Relaxed structures: I-42d AgAlS2(101) on Pbcm CaNb2O4(100)

2 cells of AgAlS2(101) on 1 of CaNb2O4(100), with [010] along [001]; the film is strained by +2.2% and +1.1% in the plane and −1.8% along its normal. The learned potential PET-MAD placed the film on the substrate, for up to three pairs of terminations. DFT then relaxed up to 6 Å on each side of the interface, with the rest of the substrate held and the rest of the film rigid, and the same atoms of each slab alone.

The interface (16 Ag, 16 Al, 20 Ca, 40 Nb, 80 O and 32 S atoms), relaxed in r2SCAN+rVV10:
204
Lattice="5.8308 0 0 0 11.8797 0 0 0 60.48" pbc="T T F"
Nb 0 8.914 7.031
Nb 2.915 8.914 7.03
O 1.459 7.575 7.695
O 4.374 7.622 7.67
O 1.456 10.199 7.675
O 4.371 10.25 7.695
Ca 4.371 0.111 9.35
Ca 1.457 5.83 9.345
Nb 1.457 8.943 9.414
Nb 4.372 8.878 9.413
O 2.923 4.316 10.249
O 5.818 4.312 10.247
O 0.023 7.585 10.234
O 2.891 7.584 10.235
O 2.938 10.239 10.239
O 5.805 10.239 10.239
O 0.011 1.627 10.251
O 2.905 1.631 10.251
Nb 4.373 2.925 11.019
Nb 1.458 3.018 11.019
Ca 4.373 5.969 11.182
Ca 1.456 11.853 11.185
Nb 0 8.91 11.952
Nb 2.915 8.911 11.952
O 1.461 1.709 12.67
O 4.375 1.671 12.682
O 4.374 4.231 12.669
O 1.457 4.267 12.684
O 1.459 7.638 12.783
O 4.373 7.604 12.771
O 1.456 10.216 12.774
O 4.372 10.18 12.788
Nb 0 2.97 13.513
Nb 2.915 2.97 13.513
Ca 4.373 0.043 14.285
Ca 1.458 5.897 14.285
Nb 4.373 8.865 14.447
Nb 1.458 8.954 14.447
O 0.027 1.637 15.212
O 2.888 1.637 15.212
O 2.942 4.303 15.212
O 5.804 4.303 15.212
O 0.027 7.576 15.29
O 2.888 7.576 15.29
O 2.942 10.243 15.29
O 5.804 10.243 15.29
Nb 4.373 2.925 16.055
Nb 1.458 3.014 16.055
Ca 4.373 5.983 16.217
Ca 1.458 11.837 16.217
Nb 0 8.91 16.989
Nb 2.915 8.91 16.989
O 1.458 1.704 17.708
O 4.373 1.661 17.738
O 4.373 4.236 17.708
O 1.458 4.279 17.738
O 1.458 7.644 17.843
O 4.373 7.601 17.812
O 1.458 10.219 17.812
O 4.373 10.176 17.843
Nb 0 2.97 18.562
Nb 2.915 2.97 18.562
Ca 4.373 0.043 19.333
Ca 1.458 5.897 19.333
Nb 4.373 8.865 19.496
Nb 1.458 8.954 19.496
O 0.027 1.637 20.261
O 2.888 1.637 20.261
O 2.942 4.303 20.261
O 5.804 4.303 20.261
O 0.027 7.576 20.338
O 2.888 7.576 20.338
O 2.942 10.243 20.338
O 5.804 10.243 20.338
Nb 4.373 2.925 21.103
Nb 1.458 3.014 21.103
Ca 4.373 5.983 21.266
Ca 1.458 11.837 21.266
Nb 0 8.91 22.037
Nb 2.915 8.91 22.037
O 1.458 1.704 22.756
O 4.373 1.661 22.787
O 4.373 4.236 22.756
O 1.458 4.279 22.787
O 1.458 7.644 22.891
O 4.373 7.601 22.861
O 1.458 10.219 22.861
O 4.373 10.176 22.891
Nb 0 2.97 23.61
Nb 2.915 2.97 23.61
Ca 4.373 0.043 24.382
Ca 1.458 5.897 24.382
Nb 4.373 8.865 24.544
Nb 1.458 8.954 24.544
O 0.027 1.637 25.309
O 2.888 1.637 25.309
O 2.942 4.303 25.309
O 5.804 4.303 25.309
O 0.027 7.576 25.387
O 2.888 7.576 25.387
O 2.942 10.243 25.387
O 5.804 10.243 25.387
Nb 4.373 2.925 26.152
Nb 1.458 3.014 26.152
Ca 4.373 5.983 26.314
Ca 1.458 11.837 26.314
Nb 0 8.91 27.086
Nb 2.915 8.91 27.086
O 1.457 1.705 27.784
O 4.372 1.661 27.818
O 4.372 4.245 27.787
O 1.458 4.29 27.821
O 4.373 7.621 27.906
O 1.458 7.66 27.946
O 1.458 10.189 27.921
O 4.373 10.14 27.954
Nb 0 2.978 28.635
Nb 2.914 2.977 28.635
Ca 4.373 0.011 29.41
Ca 1.458 5.898 29.446
Nb 4.373 8.835 29.618
Nb 1.458 8.92 29.617
O 0.029 1.622 30.281
O 2.878 1.62 30.283
O 2.927 10.213 30.343
O 5.82 10.213 30.343
O 2.947 4.296 30.365
O 5.806 4.3 30.361
O 0 7.545 30.363
O 2.916 7.546 30.366
Nb 4.369 2.89 31.148
Nb 1.46 2.973 31.16
Ca 1.459 11.747 31.197
Ca 4.372 6.018 31.434
O 1.42 1.57 32.654
O 4.339 1.586 32.755
O 4.401 4.104 32.826
O 1.464 4.082 32.97
Nb 5.817 2.786 33.577
Nb 2.927 2.734 33.698
Ag 2.585 5.325 35.146
S 3.96 7.41 35.073
S 1.438 1.612 35.37
Ag 4.812 0.889 35.571
Ag 4.492 3.54 36.018
Ag 2.337 8.687 36.389
S 0.564 5.147 36.77
S 3.495 11.122 36.835
Al 4.913 6.883 37.017
Al 2.179 1.017 37.409
S 0.29 8.708 37.765
S 3.26 2.819 38.178
Al 2.037 4.699 38.448
Al 4.985 10.542 38.438
S 3.531 6.374 38.788
S 0.592 0.36 38.854
Ag 2.084 8.335 39.613
Ag 5.178 2.329 39.791
S 0.846 4.258 40.311
S 3.761 10.198 40.311
Ag 2.079 0.152 40.943
Ag 4.995 6.091 40.943
S 3.504 2.125 41.74
S 0.589 8.065 41.74
Al 2.055 3.816 42.161
Al 4.97 9.756 42.161
S 3.224 5.658 42.756
S 0.309 11.598 42.756
Al 4.97 1.557 43.362
Al 2.055 7.497 43.362
S 0.583 3.254 43.779
S 3.498 9.194 43.779
Ag 4.993 5.236 44.569
Ag 2.078 11.176 44.569
S 3.761 1.119 45.212
S 0.846 7.058 45.212
Ag 2.079 2.952 45.843
Ag 4.995 8.891 45.843
S 3.504 4.925 46.641
S 0.589 10.865 46.641
Al 4.97 0.676 47.061
Al 2.055 6.616 47.061
S 0.309 2.518 47.657
S 3.224 8.458 47.657
Al 4.97 4.357 48.262
Al 2.055 10.297 48.262
S 3.498 0.114 48.68
S 0.583 6.054 48.68
Ag 2.063 2.078 49.534
Ag 4.978 8.018 49.534
S 3.768 3.902 50.104
S 0.853 9.841 50.104
Ag 1.959 5.581 50.8
Ag 4.875 11.521 50.8
S 0.476 1.667 51.508
S 3.392 7.607 51.508
Al 4.934 3.469 52.012
Al 2.019 9.409 52.012
Al 2.408 1.281 52.52
Al 5.323 7.22 52.52
S 0.34 5.202 52.727
S 3.256 11.142 52.727
S 3.442 2.884 53.535
S 0.527 8.824 53.535

The strained slab of I-42d AgAlS2(101) alone (16 Ag, 16 Al and 32 S atoms), relaxed in r2SCAN+rVV10:
64
Lattice="5.8308 0 0 0 11.8797 0 0 0 32" pbc="T T F"
S 1.115 1.593 6.819
S 4.03 7.533 6.819
Ag 5.088 0.217 7.232
Ag 2.172 6.157 7.232
Ag 5.241 2.933 8.087
Ag 2.326 8.872 8.087
S 0.451 5.223 8.556
S 3.366 11.163 8.556
Al 1.949 1.085 8.798
Al 4.865 7.024 8.798
S 3.176 2.893 9.481
S 0.261 8.833 9.48
Al 2.032 4.741 10.125
Al 4.947 10.68 10.125
S 0.578 0.477 10.532
S 3.494 6.418 10.532
Ag 4.944 2.447 11.285
Ag 2.028 8.388 11.284
S 0.835 4.236 11.964
S 3.751 10.176 11.964
Ag 2.069 0.129 12.596
Ag 4.984 6.069 12.596
S 3.494 2.103 13.393
S 0.578 8.043 13.393
Al 2.044 3.794 13.814
Al 4.96 9.734 13.814
S 3.214 5.636 14.41
S 0.298 11.576 14.41
Al 4.96 1.535 15.015
Al 2.045 7.475 15.015
S 0.572 3.232 15.432
S 3.488 9.172 15.432
Ag 4.983 5.214 16.222
Ag 2.067 11.154 16.222
S 3.751 1.096 16.865
S 0.835 7.036 16.865
Ag 2.069 2.929 17.497
Ag 4.984 8.869 17.497
S 3.494 4.903 18.294
S 0.578 10.843 18.294
Al 4.96 0.654 18.715
Al 2.044 6.594 18.715
S 0.298 2.496 19.31
S 3.214 8.436 19.31
Al 4.96 4.335 19.916
Al 2.045 10.275 19.916
S 3.488 0.092 20.333
S 0.572 6.032 20.333
Ag 2.052 2.056 21.188
Ag 4.968 7.996 21.188
S 3.758 3.879 21.757
S 0.842 9.819 21.757
Ag 1.949 5.559 22.453
Ag 4.864 11.498 22.453
S 0.466 1.645 23.162
S 3.381 7.585 23.162
Al 4.924 3.446 23.666
Al 2.009 9.386 23.666
Al 2.398 1.258 24.174
Al 5.313 7.198 24.174
S 0.33 5.18 24.381
S 3.245 11.12 24.381
S 3.432 2.862 25.189
S 0.516 8.802 25.189

The interface (16 Ag, 16 Al, 20 Ca, 40 Nb, 80 O and 32 S atoms), relaxed in r2SCAN+rVV10:
204
Lattice="5.8308 0 0 0 11.8797 0 0 0 60.48" pbc="T T F"
Nb 0 8.914 7.066
Nb 2.915 8.914 7.064
O 1.459 7.575 7.73
O 4.374 7.622 7.705
O 1.456 10.199 7.71
O 4.371 10.25 7.73
Ca 4.371 0.111 9.384
Ca 1.457 5.83 9.38
Nb 1.457 8.943 9.448
Nb 4.372 8.878 9.448
O 0.011 1.627 10.286
O 2.905 1.631 10.286
O 2.923 4.316 10.284
O 5.818 4.312 10.282
O 0.023 7.585 10.269
O 2.891 7.584 10.27
O 2.938 10.239 10.273
O 5.805 10.239 10.274
Nb 4.373 2.925 11.054
Nb 1.458 3.018 11.054
Ca 4.373 5.969 11.216
Ca 1.456 11.853 11.22
Nb 0 8.91 11.987
Nb 2.915 8.911 11.986
O 1.461 1.709 12.705
O 4.375 1.671 12.717
O 4.374 4.231 12.704
O 1.457 4.267 12.719
O 1.459 7.638 12.818
O 4.373 7.604 12.806
O 1.456 10.216 12.809
O 4.372 10.18 12.823
Nb 0 2.97 13.548
Nb 2.915 2.97 13.548
Ca 4.373 0.043 14.32
Ca 1.458 5.897 14.32
Nb 4.373 8.865 14.482
Nb 1.458 8.954 14.482
O 0.027 1.637 15.247
O 2.888 1.637 15.247
O 2.942 4.303 15.247
O 5.804 4.303 15.247
O 0.027 7.576 15.325
O 2.888 7.576 15.325
O 2.942 10.243 15.325
O 5.804 10.243 15.325
Nb 4.373 2.925 16.09
Nb 1.458 3.014 16.09
Ca 4.373 5.983 16.252
Ca 1.458 11.837 16.252
Nb 0 8.91 17.023
Nb 2.915 8.91 17.023
O 1.458 1.704 17.742
O 4.373 4.236 17.742
O 4.373 1.661 17.773
O 1.458 4.279 17.773
O 4.373 7.601 17.847
O 1.458 10.219 17.847
O 1.458 7.644 17.878
O 4.373 10.176 17.878
Nb 0 2.97 18.596
Nb 2.915 2.97 18.596
Ca 4.373 0.043 19.368
Ca 1.458 5.897 19.368
Nb 4.373 8.865 19.53
Nb 1.458 8.954 19.53
O 0.027 1.637 20.295
O 2.888 1.637 20.295
O 2.942 4.303 20.295
O 5.804 4.303 20.295
O 0.027 7.576 20.373
O 2.888 7.576 20.373
O 2.942 10.243 20.373
O 5.804 10.243 20.373
Nb 4.373 2.925 21.138
Nb 1.458 3.014 21.138
Ca 4.373 5.983 21.3
Ca 1.458 11.837 21.3
Nb 0 8.91 22.072
Nb 2.915 8.91 22.072
O 1.458 1.704 22.791
O 4.373 1.661 22.822
O 4.373 4.236 22.791
O 1.458 4.279 22.822
O 1.458 7.644 22.926
O 4.373 7.601 22.895
O 1.458 10.219 22.895
O 4.373 10.176 22.926
Nb 0 2.97 23.645
Nb 2.915 2.97 23.645
Ca 4.373 0.043 24.417
Ca 1.458 5.897 24.417
Nb 4.373 8.865 24.579
Nb 1.458 8.954 24.579
O 0.027 1.637 25.344
O 2.888 1.637 25.344
O 2.942 4.303 25.344
O 5.804 4.303 25.344
O 0.027 7.576 25.422
O 2.888 7.576 25.422
O 2.942 10.243 25.422
O 5.804 10.243 25.422
Nb 4.373 2.925 26.187
Nb 1.458 3.014 26.187
Ca 4.373 5.983 26.349
Ca 1.458 11.837 26.349
Nb 0 8.91 27.12
Nb 2.915 8.91 27.12
O 1.46 1.705 27.822
O 4.376 4.245 27.822
O 4.375 1.659 27.857
O 1.458 4.289 27.856
O 4.372 7.624 27.948
O 1.456 7.664 27.986
O 4.372 10.144 27.992
O 1.457 10.19 27.954
Nb 0 2.975 28.669
Nb 2.92 2.977 28.672
Ca 4.372 0.023 29.46
Ca 1.45 5.905 29.473
Nb 4.371 8.85 29.655
Nb 1.455 8.934 29.653
O 0.036 1.632 30.337
O 2.887 1.632 30.334
O 2.949 4.308 30.382
O 5.801 4.299 30.384
O 2.909 7.561 30.399
O 5.826 7.559 30.402
O 2.92 10.227 30.384
O 5.821 10.227 30.385
Nb 4.381 2.912 31.223
Nb 1.462 2.996 31.172
Ca 1.457 11.764 31.271
Ca 4.351 6.019 31.42
O 1.503 1.622 32.733
O 4.365 1.61 32.796
O 1.491 4.152 32.91
O 4.373 4.194 32.885
Nb 0.059 2.835 33.649
Nb 2.886 2.86 33.615
S 3.352 6.654 35.075
S 0.219 0.767 35.342
S 2.992 10.311 35.866
Al 4.564 2.378 35.97
S 0.201 4.191 36.053
Al 2.268 8.247 36.116
Al 4.838 6.005 36.627
Al 1.772 0.138 36.807
S 0.343 7.82 37.125
S 3.17 1.75 37.586
Ag 4.525 9.725 37.794
Ag 1.857 3.942 37.917
S 3.664 5.599 38.55
S 0.613 11.298 38.611
Ag 1.833 7.316 39.148
Ag 4.979 1.289 39.403
S 0.421 3.389 40.012
S 3.304 9.285 40.019
Al 4.775 5.038 40.448
Al 1.86 10.978 40.448
S 3.029 0.94 41.043
S 0.114 6.88 41.043
Al 1.86 2.779 41.649
Al 4.775 8.719 41.649
S 3.303 4.476 42.066
S 0.388 10.416 42.066
Ag 4.798 0.518 42.856
Ag 1.883 6.458 42.856
S 0.651 2.341 43.499
S 3.566 8.28 43.499
Ag 4.8 4.174 44.13
Ag 1.884 10.114 44.13
S 3.309 0.207 44.928
S 0.394 6.147 44.928
Al 1.86 1.898 45.349
Al 4.775 7.838 45.349
S 3.029 3.74 45.944
S 0.114 9.68 45.944
Al 1.86 5.579 46.55
Al 4.775 11.519 46.55
S 0.388 1.336 46.967
S 3.303 7.276 46.967
Ag 4.798 3.318 47.756
Ag 1.883 9.258 47.756
S 0.651 5.141 48.399
S 3.566 11.081 48.399
Ag 1.852 0.996 49.057
Ag 4.767 6.936 49.057
S 3.312 2.959 49.821
S 0.396 8.899 49.821
Al 1.854 4.637 50.235
Al 4.769 10.577 50.235
S 0.087 0.548 50.867
S 3.002 6.488 50.867
Al 4.68 2.348 51.559
Al 1.765 8.287 51.559
S 0.259 4.159 51.796
S 3.175 10.099 51.796
Ag 2.164 0.524 52.255
Ag 5.079 6.464 52.255
Ag 2.025 3.252 53.075
Ag 4.94 9.192 53.075
S 3.846 1.854 53.545
S 0.931 7.794 53.545

The strained slab of I-42d AgAlS2(101) alone (16 Ag, 16 Al and 32 S atoms), relaxed in r2SCAN+rVV10:
64
Lattice="5.8308 0 0 0 11.8797 0 0 0 32" pbc="T T F"
S 0.332 0.588 6.805
S 3.248 6.527 6.805
S 0.139 4.205 7.617
S 3.054 10.144 7.618
Al 5.108 2.188 7.8
Al 2.192 8.127 7.799
Al 1.818 0.001 8.337
Al 4.733 5.941 8.337
S 3.19 1.808 8.833
S 0.274 7.748 8.833
Ag 1.761 3.858 9.541
Ag 4.677 9.798 9.541
S 3.578 5.514 10.248
S 0.662 11.454 10.248
Ag 4.756 1.381 10.809
Ag 1.841 7.321 10.809
S 0.382 3.345 11.665
S 3.298 9.285 11.665
Al 4.773 5.038 12.091
Al 1.857 10.978 12.091
S 3.027 0.94 12.687
S 0.112 6.88 12.687
Al 1.858 2.779 13.292
Al 4.773 8.719 13.292
S 3.301 4.476 13.71
S 0.386 10.416 13.71
Ag 4.796 0.518 14.499
Ag 1.881 6.458 14.499
S 0.648 2.341 15.142
S 3.564 8.281 15.142
Ag 4.798 4.174 15.774
Ag 1.882 10.114 15.774
S 3.307 0.207 16.571
S 0.392 6.147 16.571
Al 1.857 1.898 16.992
Al 4.773 7.838 16.992
S 3.027 3.74 17.587
S 0.112 9.68 17.587
Al 1.858 5.579 18.193
Al 4.773 11.519 18.193
S 0.386 1.337 18.61
S 3.301 7.276 18.61
Ag 4.796 3.318 19.4
Ag 1.881 9.258 19.4
S 0.648 5.141 20.043
S 3.564 11.081 20.043
Ag 1.849 0.996 20.7
Ag 4.765 6.936 20.7
S 3.31 2.959 21.464
S 0.394 8.899 21.464
Al 1.852 4.637 21.879
Al 4.767 10.577 21.879
S 0.085 0.548 22.51
S 3 6.488 22.51
Al 4.678 2.348 23.202
Al 1.762 8.288 23.202
S 0.257 4.159 23.439
S 3.173 10.099 23.439
Ag 2.162 0.524 23.899
Ag 5.077 6.464 23.899
Ag 2.022 3.252 24.718
Ag 4.938 9.192 24.718
S 3.844 1.854 25.188
S 0.929 7.794 25.188

The interface (16 Ag, 16 Al, 20 Ca, 40 Nb, 80 O and 32 S atoms), relaxed in r2SCAN+rVV10:
204
Lattice="5.8308 0 0 0 11.8797 0 0 0 60.48" pbc="T T F"
Nb 1.459 8.869 7.026
Nb 4.375 8.962 7.026
O 2.969 7.565 7.698
O 5.784 7.565 7.697
O 0.051 10.262 7.702
O 2.867 10.26 7.703
Ca 4.377 5.954 8.794
Ca 1.462 11.871 8.801
Nb 0 8.913 9.443
Nb 2.916 8.912 9.443
O 1.456 1.699 10.199
O 4.37 1.692 10.235
O 4.369 4.249 10.199
O 1.453 4.255 10.232
O 1.458 7.647 10.26
O 4.374 7.618 10.255
O 1.457 10.205 10.259
O 4.372 10.175 10.267
Nb 2.914 2.973 10.958
Nb 5.829 2.974 10.958
Ca 4.374 0.062 11.747
Ca 1.458 5.883 11.746
Nb 1.457 8.948 11.938
Nb 4.373 8.873 11.938
O 0.023 1.648 12.662
O 2.896 1.648 12.663
O 2.937 4.294 12.664
O 5.81 4.294 12.665
O 0.022 7.573 12.76
O 2.896 7.572 12.761
O 2.937 10.247 12.763
O 5.809 10.247 12.764
Nb 4.373 2.925 13.515
Nb 1.458 3.014 13.515
Ca 4.373 5.983 13.678
Ca 1.458 11.837 13.678
Nb 0 8.91 14.449
Nb 2.915 8.91 14.449
O 1.458 1.704 15.168
O 4.373 1.661 15.199
O 4.373 4.236 15.168
O 1.458 4.279 15.199
O 1.458 7.644 15.303
O 4.373 7.601 15.273
O 1.458 10.219 15.273
O 4.373 10.176 15.303
Nb 0 2.97 16.022
Nb 2.915 2.97 16.022
Ca 4.373 0.043 16.794
Ca 1.458 5.897 16.794
Nb 4.373 8.865 16.956
Nb 1.458 8.954 16.956
O 0.027 1.637 17.721
O 2.888 1.637 17.721
O 2.942 4.303 17.721
O 5.804 4.303 17.721
O 0.027 7.576 17.799
O 2.888 7.576 17.799
O 2.942 10.243 17.799
O 5.804 10.243 17.799
Nb 4.373 2.925 18.564
Nb 1.458 3.014 18.564
Ca 4.373 5.983 18.726
Ca 1.458 11.837 18.726
Nb 0 8.91 19.498
Nb 2.915 8.91 19.498
O 1.458 1.704 20.217
O 4.373 1.661 20.247
O 4.373 4.236 20.217
O 1.458 4.279 20.247
O 4.373 7.601 20.321
O 1.458 10.219 20.321
O 1.458 7.644 20.352
O 4.373 10.176 20.352
Nb 0 2.97 21.071
Nb 2.915 2.97 21.071
Ca 4.373 0.043 21.842
Ca 1.458 5.897 21.842
Nb 4.373 8.865 22.005
Nb 1.458 8.954 22.005
O 0.027 1.637 22.77
O 2.888 1.637 22.77
O 2.942 4.303 22.77
O 5.804 4.303 22.77
O 0.027 7.576 22.847
O 2.888 7.576 22.847
O 2.942 10.243 22.847
O 5.804 10.243 22.847
Nb 4.373 2.925 23.612
Nb 1.458 3.014 23.612
Ca 4.373 5.983 23.775
Ca 1.458 11.837 23.775
Nb 0 8.91 24.546
Nb 2.915 8.91 24.546
O 1.458 1.704 25.265
O 4.373 1.661 25.296
O 4.373 4.236 25.265
O 1.458 4.279 25.296
O 1.458 7.644 25.4
O 4.373 7.601 25.37
O 1.458 10.219 25.37
O 4.373 10.176 25.4
Nb 0 2.97 26.119
Nb 2.915 2.97 26.119
Ca 4.373 0.043 26.891
Ca 1.458 5.897 26.891
Nb 4.373 8.865 27.053
Nb 1.458 8.954 27.053
O 0.022 1.638 27.793
O 2.887 1.636 27.792
O 2.938 4.31 27.796
O 5.805 4.31 27.797
O 0.027 7.594 27.907
O 2.89 7.594 27.905
O 2.941 10.214 27.913
O 5.805 10.213 27.914
Nb 4.366 2.933 28.618
Nb 1.457 3.017 28.624
Ca 4.378 6.003 28.827
Ca 1.454 11.795 28.818
Nb 0.005 8.881 29.657
Nb 2.913 8.884 29.654
O 1.448 1.705 30.244
O 4.361 1.653 30.27
O 4.355 4.218 30.285
O 1.464 4.271 30.345
O 4.368 7.61 30.35
O 1.459 10.17 30.345
O 1.464 7.611 30.422
O 4.376 10.148 30.388
Nb 2.908 2.929 31.126
Nb 5.824 2.961 31.081
Ca 4.359 11.857 31.775
Ca 1.592 5.91 31.949
O 5.764 1.601 32.597
O 2.949 1.584 32.746
O 2.874 4.112 32.833
O 0.05 4.164 32.85
Nb 1.398 2.746 33.632
Nb 4.399 2.885 33.597
S 2.204 7.304 35.058
S 5.738 1.305 35.199
Ag 0.857 5.195 35.276
Ag 3.232 0.838 35.512
Ag 2.881 3.452 35.986
Ag 0.708 8.749 36.392
S 4.683 5.094 36.811
S 1.899 11.079 36.816
Al 3.21 6.843 37.006
Al 0.515 0.957 37.314
S 4.445 8.656 37.717
S 1.58 2.771 38.11
Al 3.345 10.499 38.438
Al 0.375 4.647 38.451
S 4.794 0.314 38.824
S 1.852 6.335 38.788
Ag 0.387 8.294 39.585
Ag 3.481 2.267 39.74
S 5.015 4.186 40.295
S 2.099 10.126 40.295
Ag 0.417 0.079 40.926
Ag 3.333 6.019 40.926
S 1.842 2.052 41.724
S 4.758 7.992 41.724
Al 0.393 3.743 42.145
Al 3.308 9.683 42.145
S 1.562 5.585 42.74
S 4.478 11.525 42.74
Al 3.308 1.484 43.346
Al 0.393 7.424 43.346
S 4.752 3.182 43.763
S 1.836 9.121 43.763
Ag 3.331 5.163 44.552
Ag 0.416 11.103 44.552
S 2.099 1.046 45.195
S 5.015 6.986 45.195
Ag 0.417 2.879 45.827
Ag 3.333 8.819 45.827
S 1.842 4.852 46.624
S 4.758 10.792 46.624
Al 3.308 0.604 47.045
Al 0.393 6.543 47.045
S 4.478 2.446 47.641
S 1.562 8.386 47.641
Al 3.308 4.284 48.246
Al 0.393 10.224 48.246
S 1.836 0.042 48.663
S 4.752 5.982 48.663
Ag 0.401 2.006 49.518
Ag 3.316 7.945 49.518
S 2.106 3.829 50.088
S 5.022 9.769 50.088
Ag 0.298 5.508 50.783
Ag 3.213 11.448 50.783
S 4.646 1.594 51.492
S 1.73 7.534 51.492
Al 3.272 3.396 51.996
Al 0.357 9.336 51.996
Al 0.746 1.208 52.504
Al 3.662 7.148 52.504
S 4.51 5.13 52.711
S 1.594 11.07 52.711
S 1.78 2.811 53.519
S 4.696 8.751 53.519
